Relaxed surfaces of Ba4Zn3Al4Si16 (P-43n)

Miller indices refer to the conventional cell with roughly a = 10.6 Å. A slab's termination, or an adsorbate's site, needn't be the most stable one. Unless it was free, the lattice is the bulk crystal's, which may come from another functional.

A (111) slab (16 Al, 16 Ba, 64 Si and 12 Zn atoms), relaxed in r2SCAN with the first 45 atoms held:
108
Lattice="14.9766 0 0 7.4883 12.9701 0 0 0 28.623" pbc="T T F"
Si 2.693 1.555 12.297
Si 12.284 1.555 12.297
Si 7.488 9.861 12.297
Si 14.099 3.129 12.414
Si 20.194 10.646 12.414
Si 10.637 12.166 12.414
Zn 13.105 5.404 12.726
Ba 16.849 5.404 12.726
Ba 11.232 8.647 12.726
Zn 18.721 8.647 12.726
Zn 13.105 11.889 12.726
Ba 16.849 11.889 12.726
Si 6.675 1.157 13.091
Al 4.703 2.715 13.118
Al 10.273 2.715 13.118
Si 10.637 5.202 13.091
Si 5.153 6.611 13.091
Al 7.488 7.539 13.118
Si 15.854 2.19 13.742
Si 8.946 11.115 13.742
Si 20.13 12.635 13.742
Si 14.977 8.647 14.014
Ba 7.488 4.323 14.255
Al 0 0 14.609
Si 14.163 6.494 14.715
Si 17.248 9.019 14.715
Si 13.519 10.427 14.715
Si 7.488 1.214 15.354
Si 4.796 5.878 15.354
Si 10.181 5.878 15.354
Si 9.759 1.999 15.471
Si 4.34 3.519 15.471
Si 8.366 7.452 15.471
Ba 3.744 0 15.783
Zn 11.232 0 15.783
Zn 1.872 3.243 15.783
Ba 13.105 3.243 15.783
Ba 5.616 9.728 15.783
Zn 9.36 9.728 15.783
Si 15.79 5.481 16.148
Si 11.828 9.526 16.148
Si 17.312 10.934 16.148
Al 12.192 7.039 16.175
Al 17.762 7.039 16.175
Al 14.977 11.863 16.175
Si 0 0 8.174
Ba 14.977 8.647 8.158
Si 2.265 0.412 8.525
Si 13.487 1.755 8.525
Si 6.713 10.802 8.525
Si 17.275 6.355 9.334
Si 11.843 7.802 9.334
Si 15.812 11.783 9.334
Si 15.158 5.538 9.568
Si 12.194 10.044 9.568
Si 17.578 10.358 9.568
Zn 9.424 0.893 9.919
Al 14.986 3.126 9.949
Zn 3.55 4.362 9.919
Zn 9.491 7.715 9.919
Al 10.191 11.398 9.949
Al 19.752 11.415 9.949
Ba 5.427 0.867 9.95
Si 11.842 0.892 9.998
Si 2.34 2.269 9.998
Ba 11.512 4.266 9.95
Ba 5.526 7.837 9.95
Si 8.283 9.809 9.998
Si 13.557 6.843 10.685
Si 17.248 8.319 10.685
Si 14.125 10.778 10.685
Si 7.488 4.323 10.889
Ba 0 0 11.294
Si 8.274 2.21 11.649
Si 5.265 4.699 11.649
Si 8.925 6.061 11.649
Al 14.977 8.647 11.581
Si 6.034 2.49 16.81
Si 9.803 3.981 16.81
Si 6.628 6.5 16.81
Si 0 0 17.143
Ba 14.977 8.647 17.273
Al 7.488 4.323 17.578
Si 12.746 0.408 17.813
Si 1.469 1.728 17.813
Si 8.25 10.834 17.813
Si 14.992 5.569 18.478
Si 12.304 10.172 18.478
Si 17.634 10.199 18.478
Ba 9.505 0.789 18.624
Zn 5.465 0.889 18.586
Ba 3.419 4.345 18.624
Zn 11.474 4.288 18.586
Si 12.715 6.371 18.578
Zn 5.526 7.793 18.586
Ba 9.541 7.837 18.624
Si 18.078 7.826 18.578
Si 14.137 11.743 18.578
Al 14.745 3.141 18.961
Al 19.86 11.199 18.961
Al 10.324 11.6 18.961
Si 3.169 0.984 19.245
Si 12.54 2.253 19.245
Si 6.756 9.733 19.245
Si 16.441 6.777 19.953
Si 12.625 8.314 19.953
Si 15.864 10.85 19.953
Al 14.977 8.647 20.552

A (110) slab (16 Al, 16 Ba, 64 Si and 12 Zn atoms), relaxed in r2SCAN:
108
Lattice="10.5901 0 0 0 14.9766 0 0 0 30.7766" pbc="T T F"
Si 5.189 1.613 8.262
Si 0.016 5.94 8.357
Ba 7.925 3.779 8.461
Zn 7.968 11.097 8.617
Al 7.001 0.111 8.951
Al 1.766 7.522 9.01
Si 3.68 0.031 9.108
Si 8.953 7.384 9.069
Si 9.636 9.6 9.242
Si 1.397 9.922 9.209
Si 6.421 12.716 9.246
Si 4.055 12.77 9.276
Zn 0.087 1.919 10.115
Si 5.25 3.118 10.116
Si 0.052 4.348 10.134
Zn 5.267 5.547 10.126
Ba 5.042 9.52 10.129
Ba 0.198 12.94 10.122
Si 2.106 0.742 10.733
Si 7.359 6.708 10.655
Si 8.551 0.897 10.762
Si 3.226 6.613 10.851
Al 8.631 10.232 11.521
Si 7.221 12.286 11.5
Si 7.154 2.718 11.577
Al 3.292 2.782 11.596
Al 8.629 4.709 11.626
Si 1.867 4.767 11.621
Si 1.91 10.164 11.569
Al 3.346 12.211 11.629
Ba 5.312 0.025 11.799
Ba 0.004 7.476 11.787
Si 7.294 8.338 12.445
Si 8.543 14.092 12.388
Si 3.196 8.352 12.52
Si 2.061 14.141 12.564
Si 0.017 10.643 13.021
Si 5.392 11.811 13.038
Zn 5.273 9.367 13.54
Zn 10.577 13.088 13.529
Ba 0.024 1.798 13.73
Ba 5.335 5.672 13.724
Si 4.077 2.289 13.934
Si 6.503 2.364 13.863
Si 1.15 5.131 13.877
Si 9.319 5.212 13.955
Si 8.594 7.504 14.299
Si 3.398 0.007 14.376
Al 7.293 0.003 14.383
Al 1.898 7.472 14.462
Si 10.47 8.961 14.762
Si 5.274 13.508 14.775
Ba 2.629 11.232 15.286
Zn 2.629 3.742 15.375
Zn 7.924 3.742 15.401
Ba 7.924 11.232 15.491
Si 5.175 8.961 16.014
Si 10.57 13.508 16.002
Al 7.193 7.472 16.314
Al 1.998 0.003 16.393
Si 8.693 0.007 16.401
Si 3.299 7.504 16.478
Si 9.372 2.289 16.842
Si 4.024 5.212 16.822
Si 1.208 2.364 16.914
Si 6.445 5.131 16.899
Ba 5.319 1.798 17.046
Ba 0.04 5.672 17.053
Zn 10.568 9.367 17.237
Zn 5.282 13.088 17.248
Si 0.097 11.811 17.738
Si 5.312 10.643 17.756
Si 7.356 14.141 18.213
Si 1.999 8.338 18.331
Si 8.491 8.352 18.257
Si 3.248 14.092 18.388
Ba 0.017 0.025 18.977
Ba 5.299 7.476 18.99
Al 8.641 12.211 19.147
Si 1.859 2.718 19.2
Al 8.587 2.782 19.18
Al 3.334 4.709 19.151
Si 7.162 4.767 19.155
Si 7.205 10.164 19.207
Al 3.336 10.232 19.256
Si 1.926 12.286 19.277
Si 8.521 6.613 19.926
Si 7.401 0.742 20.043
Si 3.256 0.897 20.014
Si 2.064 6.708 20.122
Si 5.348 4.348 20.643
Ba 10.337 9.52 20.648
Zn 5.382 1.919 20.661
Si 10.545 3.118 20.66
Zn 10.562 5.547 20.651
Ba 5.493 12.94 20.654
Si 4.341 9.6 21.534
Si 1.126 12.716 21.531
Si 9.35 12.77 21.501
Si 6.692 9.922 21.567
Si 8.975 0.031 21.669
Si 3.658 7.384 21.707
Al 1.706 0.111 21.825
Al 7.061 7.522 21.767
Zn 2.673 11.097 22.159
Ba 2.63 3.779 22.315
Si 5.311 5.94 22.419
Si 10.484 1.613 22.515

A (211) slab (24 Al, 24 Ba, 96 Si and 18 Zn atoms), relaxed in r2SCAN with the first 54 atoms held:
162
Lattice="14.9766 0 0 0 18.3425 0 0 0 28.3006" pbc="T T F"
Si 12.641 8.659 12.223
Si 2.335 17.83 12.223
Al 0 0.354 12.559
Zn 3.744 1.529 12.559
Ba 11.232 1.529 12.559
Si 0 2.816 12.559
Ba 0 6.114 12.559
Al 0 9.525 12.559
Ba 3.744 10.7 12.559
Zn 11.232 10.7 12.559
Si 0 11.988 12.559
Ba 0 15.285 12.559
Si 2.271 3.517 12.931
Si 12.706 12.689 12.931
Si 11.828 4.95 13.437
Si 3.148 14.121 13.437
Ba 5.616 4.586 13.639
Zn 9.36 4.586 13.639
Zn 5.616 13.757 13.639
Ba 9.36 13.757 13.639
Si 6.675 8.007 13.716
Si 8.301 17.178 13.716
Si 7.488 1.099 13.773
Si 7.488 10.271 13.773
Si 2.693 7.213 14.113
Si 12.284 7.213 14.113
Si 2.693 16.385 14.113
Si 12.284 16.385 14.113
Si 13.519 3.517 14.339
Si 1.458 12.689 14.339
Si 5.217 1.217 14.558
Si 9.759 10.388 14.558
Si 8.301 6.574 14.729
Si 0.877 8.659 14.748
Si 6.675 15.746 14.729
Si 14.099 17.83 14.748
Si 2.335 4.95 14.846
Si 12.641 14.121 14.846
Si 8.946 2.544 15.027
Si 6.03 11.716 15.027
Al 4.703 8.034 15.274
Al 10.273 8.034 15.274
Al 4.703 17.206 15.274
Al 10.273 17.206 15.274
Si 14.099 7.331 15.687
Si 0.877 16.502 15.687
Ba 1.872 1.529 15.801
Zn 13.105 1.529 15.801
Al 0 4.977 15.774
Zn 1.872 10.7 15.801
Ba 13.105 10.7 15.801
Al 0 14.148 15.774
Si 10.637 1.217 16.077
Si 4.34 10.388 16.077
Si 10.051 5.41 7.604
Si 4.926 14.581 7.604
Ba 7.578 3.057 8.121
Ba 7.398 12.229 8.121
Al 8.103 6.518 8.463
Zn 10.855 7.465 8.548
Al 6.874 15.689 8.463
Zn 4.122 16.636 8.548
Si 7.562 8.882 8.556
Si 7.414 18.053 8.556
Si 5.261 0.475 8.702
Ba 4.082 7.543 8.671
Si 9.715 9.646 8.702
Ba 10.894 16.714 8.671
Si 10.643 1.873 9.053
Si 4.333 11.045 9.053
Si 0.8 4.964 9.4
Si 14.176 14.135 9.4
Zn 12.955 1.554 9.587
Si 14.955 7.103 9.569
Zn 2.021 10.725 9.587
Si 0.022 16.275 9.569
Ba 1.994 1.65 9.67
Si 10.202 4.165 9.654
Ba 12.983 10.822 9.67
Si 4.774 13.336 9.654
Si 4.854 4.243 9.796
Si 10.122 13.414 9.796
Si 8.966 0.571 10.104
Si 6.01 9.742 10.104
Si 12.687 7.35 10.212
Si 2.29 16.521 10.212
Si 14.162 3.503 10.364
Si 6.687 5.633 10.369
Si 0.815 12.674 10.364
Si 8.289 14.805 10.369
Si 5.225 2.012 10.53
Si 9.751 11.183 10.53
Si 1.428 8.606 10.668
Si 13.549 17.778 10.668
Al 2.798 5.001 10.927
Al 12.19 4.953 10.898
Al 2.786 14.124 10.898
Al 12.178 14.172 10.927
Si 8.444 4.327 11.293
Si 6.532 13.498 11.293
Al 7.519 2.022 11.487
Zn 5.659 7.655 11.524
Al 7.458 11.193 11.487
Zn 9.317 16.826 11.524
Ba 9.383 7.741 11.735
Ba 5.594 16.912 11.735
Si 3.154 7.326 11.77
Si 11.823 16.497 11.77
Si 5.193 2.507 16.597
Ba 11.017 4.787 16.611
Si 9.783 11.678 16.597
Ba 3.96 13.958 16.611
Ba 7.5 0.025 16.842
Zn 3.789 4.565 16.801
Ba 7.476 9.196 16.842
Zn 11.188 13.736 16.801
Al 7.544 3.387 16.909
Si 7.524 5.867 16.905
Al 7.433 12.558 16.909
Si 7.452 15.039 16.905
Si 5.251 6.589 17.208
Si 9.726 15.761 17.208
Si 10.649 8.019 17.813
Si 4.327 17.19 17.813
Si 14.357 1.79 18.019
Ba 1.838 7.627 17.972
Zn 13.103 7.551 18.012
Si 0.62 10.962 18.019
Zn 1.874 16.722 18.012
Ba 13.139 16.798 17.972
Si 0.159 4.026 18.141
Si 14.818 13.197 18.141
Si 10.2 0.984 18.475
Si 4.86 1.084 18.538
Si 4.777 10.155 18.475
Si 10.116 10.255 18.538
Si 8.932 6.607 18.721
Si 6.044 15.779 18.721
Si 0.928 0.381 18.945
Si 2.325 4.426 18.894
Si 14.049 9.552 18.945
Si 12.652 13.597 18.894
Si 13.414 5.38 19.038
Si 1.563 14.552 19.038
Si 8.405 2.466 19.111
Si 6.572 11.638 19.111
Al 2.662 2.068 19.228
Al 12.241 2.162 19.186
Si 5.082 7.892 19.202
Al 12.314 11.239 19.228
Al 2.736 11.333 19.186
Si 9.894 17.063 19.202
Ba 5.572 4.466 19.68
Ba 9.405 13.637 19.68
Zn 9.541 4.517 19.773
Zn 5.436 13.688 19.773
Al 7.419 8.147 19.931
Al 7.558 17.318 19.931
Si 6.655 1.218 20.107
Si 8.322 10.39 20.107
Si 11.867 4.279 20.226
Si 3.109 13.45 20.226

A (210) slab (24 Al, 24 Ba, 96 Si and 18 Zn atoms), relaxed in r2SCAN with the first 77 atoms held:
162
Lattice="10.5901 0 0 0 23.6801 0 0 0 31.1391" pbc="T T F"
Si 7.333 4.242 12.112
Si 3.257 4.161 12.153
Al 8.621 2.094 12.321
Si 1.904 2.182 12.35
Si 4.1 10.424 12.636
Si 6.49 10.343 12.677
Al 7.264 12.721 12.927
Si 3.391 12.692 13.015
Si 5.25 14.219 13.044
Ba 0 4.736 13.202
Ba 0 10.656 13.202
Ba 2.648 16.576 13.202
Ba 7.943 16.576 13.202
Ba 0 22.496 13.202
Si 5.25 18.933 13.359
Si 3.391 20.461 13.388
Al 7.264 20.431 13.476
Si 6.49 22.809 13.726
Si 4.1 22.728 13.767
Si 1.904 7.29 14.053
Al 8.621 7.378 14.082
Si 7.333 5.23 14.291
Si 3.257 5.311 14.25
Ba 5.295 2.368 14.386
Zn 0 14.208 14.386
Si 10.545 18.557 14.49
Si 1.195 1.803 14.618
Si 9.395 1.843 14.699
Al 3.326 9.198 14.689
Si 7.199 9.286 14.718
Si 2.038 12.889 14.994
Si 8.552 12.93 15.076
Si 5.34 15.288 15.182
Al 1.969 19.825 15.295
Si 8.686 19.796 15.383
Zn 2.648 0 15.57
Zn 7.943 0 15.57
Zn 5.295 5.92 15.57
Si 0.045 7.262 15.58
Ba 5.295 11.84 15.57
Si 0.045 16.418 15.559
Zn 5.295 17.76 15.57
Al 1.969 3.855 15.844
Si 8.686 3.885 15.756
Si 5.34 8.392 15.957
Si 2.038 10.791 16.145
Si 8.552 10.751 16.064
Si 7.199 14.394 16.421
Si 9.395 21.837 16.44
Al 3.326 14.482 16.45
Si 1.195 21.878 16.522
Si 10.545 5.123 16.649
Zn 0 9.472 16.754
Si 7.333 18.45 16.848
Ba 5.295 21.312 16.754
Si 3.257 18.369 16.889
Al 8.621 16.302 17.057
Si 1.904 16.39 17.086
Si 6.49 0.871 17.413
Si 4.1 0.952 17.372
Al 7.264 3.249 17.663
Si 3.391 3.219 17.751
Si 5.25 4.747 17.78
Ba 0 1.184 17.938
Ba 2.648 7.104 17.938
Ba 7.943 7.104 17.938
Ba 0 13.024 17.938
Ba 0 18.944 17.938
Si 5.25 9.461 18.095
Si 3.391 10.989 18.124
Al 7.264 10.959 18.212
Si 4.1 13.256 18.503
Si 6.49 13.337 18.462
Si 1.904 21.499 18.789
Al 8.621 21.586 18.818
Si 7.333 19.438 19.027
Si 3.257 19.519 18.986
Si 6.627 19.949 7.752
Si 4.303 20.097 7.954
Si 5.203 0.358 8.105
Al 6.934 22.284 8.298
Si 3.709 22.255 8.384
Ba 10.564 14.162 8.499
Ba 0.031 19.75 8.893
Ba 7.938 2.201 8.975
Si 7.29 14.529 9.343
Si 10.511 4.35 9.631
Si 1.924 16.784 9.598
Al 8.266 16.678 9.683
Al 3.396 18.741 9.817
Si 7.223 18.895 9.799
Si 3.242 15.006 9.915
Si 1.147 11.296 9.96
Si 9.454 11.326 10.046
Ba 5.116 12.269 10.045
Zn 0.082 23.65 9.954
Si 2.106 22.323 10.152
Si 8.531 22.474 10.255
Si 5.269 1.068 10.393
Al 1.811 5.539 10.622
Si 0.062 2.259 10.796
Si 8.82 5.516 10.755
Zn 5.507 15.546 10.818
Si 10.511 16.757 10.844
Zn 2.444 9.592 11.007
Zn 8.121 9.574 11.004
Si 8.643 13.388 10.952
Ba 5.317 21.304 10.985
Zn 5.277 3.368 11.123
Al 1.865 13.352 11.149
Si 5.397 17.968 11.141
Si 8.516 20.275 11.284
Si 2.083 20.243 11.378
Si 7.162 0.21 11.665
Al 3.296 0.265 11.687
Si 9.396 7.602 11.67
Si 1.222 7.656 11.75
Si 10.464 14.622 11.91
Zn 10.573 18.987 12.057
Ba 5.315 7.145 12.411
Ba 5.336 16.528 18.734
Zn 10.562 4.691 19.076
Si 10.462 9.031 19.213
Si 1.205 15.996 19.374
Al 3.362 23.417 19.421
Si 9.385 16.085 19.477
Si 7.189 23.471 19.456
Si 2.069 3.406 19.76
Si 8.517 3.427 19.86
Si 5.387 5.721 19.998
Al 1.809 10.307 20.03
Zn 5.329 20.306 20.028
Ba 5.327 2.393 20.141
Zn 2.438 14.076 20.13
Zn 8.149 14.068 20.144
Zn 5.475 8.133 20.236
Si 8.679 10.251 20.202
Si 10.491 6.902 20.28
Si 0.001 21.436 20.331
Si 8.823 18.171 20.398
Al 1.809 18.095 20.478
Si 8.548 1.229 20.848
Si 5.371 22.613 20.758
Si 2.131 1.311 20.995
Si 3.229 8.596 21.111
Si 9.496 12.293 21.071
Zn 0.037 0.036 21.181
Ba 4.959 11.384 21.153
Si 1.163 12.368 21.183
Si 7.229 4.808 21.344
Al 3.356 4.956 21.305
Si 1.864 6.892 21.538
Al 8.289 7.066 21.489
Si 10.522 19.342 21.462
Si 7.21 9.16 21.698
Ba 2.685 21.4 22.136
Ba 0.048 4.035 22.249
Si 3.739 1.44 22.742
Al 7.019 1.25 22.818
Si 5.219 23.307 23.063
Si 4.213 3.627 23.213
Si 6.527 3.595 23.234
